Relaxed structures from a DFT study of atomic B adsorbed on Al-terminated γ-TiAl(110)

They can include metastable forms and reference structures, such as a clean host or a free molecule. Learned potentials proposed many of the starting structures, and made any amorphous part.

A slab (Al48BTi36), relaxed in rev-vdW-DF2 with the first 48 atoms held:
85
Lattice="12.1905 0 0 -4.0635 11.2331 0 0 0 22.5" pbc="T T F"
Al 0 1.404 6
Al 4.064 1.404 6
Al 8.127 1.404 6
Al 0 4.212 6
Al 4.064 4.212 6
Al 8.127 4.212 6
Al 0 7.021 6
Al 4.064 7.021 6
Al 8.127 7.021 6
Al 0 9.829 6
Al 4.064 9.829 6
Al 8.127 9.829 6
Ti 2.032 0 7.404
Ti 6.095 0 7.404
Ti 10.159 0 7.404
Ti 2.032 2.808 7.404
Ti 6.095 2.808 7.404
Ti 10.159 2.808 7.404
Ti -2.032 5.617 7.404
Ti 2.032 5.617 7.404
Ti 6.095 5.617 7.404
Ti -2.032 8.425 7.404
Ti 2.032 8.425 7.404
Ti 6.095 8.425 7.404
Al 0 1.404 8.808
Al 4.064 1.404 8.808
Al 8.127 1.404 8.808
Al 0 4.212 8.808
Al 4.064 4.212 8.808
Al 8.127 4.212 8.808
Al 0 7.021 8.808
Al 4.064 7.021 8.808
Al 8.127 7.021 8.808
Al 0 9.829 8.808
Al 4.064 9.829 8.808
Al 8.127 9.829 8.808
Ti 2.032 0 10.212
Ti 6.095 0 10.212
Ti 10.159 0 10.212
Ti 2.032 2.808 10.212
Ti 6.095 2.808 10.212
Ti 10.159 2.808 10.212
Ti -2.032 5.617 10.212
Ti 2.032 5.617 10.212
Ti 6.095 5.617 10.212
Ti -2.032 8.425 10.212
Ti 2.032 8.425 10.212
Ti 6.095 8.425 10.212
Al 4.074 1.384 11.63
Al 8.116 1.404 11.619
Al 4.078 4.204 11.623
Al 8.111 4.211 11.622
Al 4.08 7.023 11.622
Al 8.112 7.029 11.623
Al 4.075 9.83 11.618
Al 8.117 9.849 11.631
Al 0.001 1.425 11.654
Al 0.002 4.197 11.667
Al -0.001 7.036 11.668
Al -0.001 9.807 11.654
Ti 10.126 0.034 13.03
Ti 6.094 2.789 13.022
Ti 6.094 5.617 13.036
Ti 6.095 8.445 13.022
Ti 2.064 11.2 13.03
Ti 2.032 0 13.052
Ti 2.133 2.78 13.065
Ti 10.059 2.799 13.062
Ti 2.159 5.611 13.111
Ti 10.032 5.623 13.112
Ti 2.133 8.435 13.061
Ti -2.133 8.453 13.065
B 0.001 5.616 13.318
Al -0.012 1.357 14.343
Al 0.012 9.876 14.343
Al 4.108 1.376 14.371
Al 8.091 1.392 14.368
Al 4.135 4.184 14.396
Al 8.054 4.194 14.395
Al 4.136 7.04 14.395
Al 8.055 7.048 14.396
Al 4.1 9.843 14.368
Al 8.082 9.857 14.37
Al 0.008 3.963 14.529
Al -0.005 7.269 14.527

A slab (Al48BTi36), relaxed in rev-vdW-DF2 with the first 48 atoms held:
85
Lattice="12.1905 0 0 -4.0635 11.2331 0 0 0 22.5" pbc="T T F"
Al 0 1.404 6
Al 4.064 1.404 6
Al 8.127 1.404 6
Al 0 4.212 6
Al 4.064 4.212 6
Al 8.127 4.212 6
Al 0 7.021 6
Al 4.064 7.021 6
Al 8.127 7.021 6
Al 0 9.829 6
Al 4.064 9.829 6
Al 8.127 9.829 6
Ti 2.032 0 7.404
Ti 6.095 0 7.404
Ti 10.159 0 7.404
Ti 2.032 2.808 7.404
Ti 6.095 2.808 7.404
Ti 10.159 2.808 7.404
Ti -2.032 5.617 7.404
Ti 2.032 5.617 7.404
Ti 6.095 5.617 7.404
Ti -2.032 8.425 7.404
Ti 2.032 8.425 7.404
Ti 6.095 8.425 7.404
Al 0 1.404 8.808
Al 4.064 1.404 8.808
Al 8.127 1.404 8.808
Al 0 4.212 8.808
Al 4.064 4.212 8.808
Al 8.127 4.212 8.808
Al 0 7.021 8.808
Al 4.064 7.021 8.808
Al 8.127 7.021 8.808
Al 0 9.829 8.808
Al 4.064 9.829 8.808
Al 8.127 9.829 8.808
Ti 2.032 0 10.212
Ti 6.095 0 10.212
Ti 10.159 0 10.212
Ti 2.032 2.808 10.212
Ti 6.095 2.808 10.212
Ti 10.159 2.808 10.212
Ti -2.032 5.617 10.212
Ti 2.032 5.617 10.212
Ti 6.095 5.617 10.212
Ti -2.032 8.425 10.212
Ti 2.032 8.425 10.212
Ti 6.095 8.425 10.212
Al -0.008 1.406 11.628
Al 4.072 1.402 11.628
Al 8.125 1.402 11.632
Al -0.001 4.212 11.634
Al 4.066 4.208 11.631
Al 8.124 4.216 11.631
Al 0.008 7.019 11.628
Al 4.065 7.022 11.632
Al 8.118 7.022 11.628
Al 0.012 9.828 11.639
Al 4.064 9.829 11.635
Al 8.115 9.83 11.64
Ti 2.037 2.811 13.033
Ti 6.108 2.802 13.045
Ti 10.139 2.803 13.045
Ti 2.051 5.621 13.045
Ti 6.083 5.622 13.045
Ti 10.153 5.615 13.033
Ti 2.033 0.017 13.072
Ti 6.108 -0.001 13.058
Ti 10.144 0.003 13.058
Ti -2.033 8.408 13.072
Ti 2.047 8.422 13.057
Ti 6.082 8.425 13.059
Al -0.022 1.427 14.344
Al 4.087 1.42 14.346
Al 0.022 6.998 14.343
Al 8.103 7.004 14.345
Al 8.124 1.405 14.362
Al 0 4.212 14.358
Al 4.061 4.206 14.363
Al 8.129 4.218 14.363
Al 4.066 7.018 14.362
Al 0.083 9.825 14.441
Al 4.064 9.828 14.369
Al 8.045 9.833 14.442
B -2.032 9.83 14.66
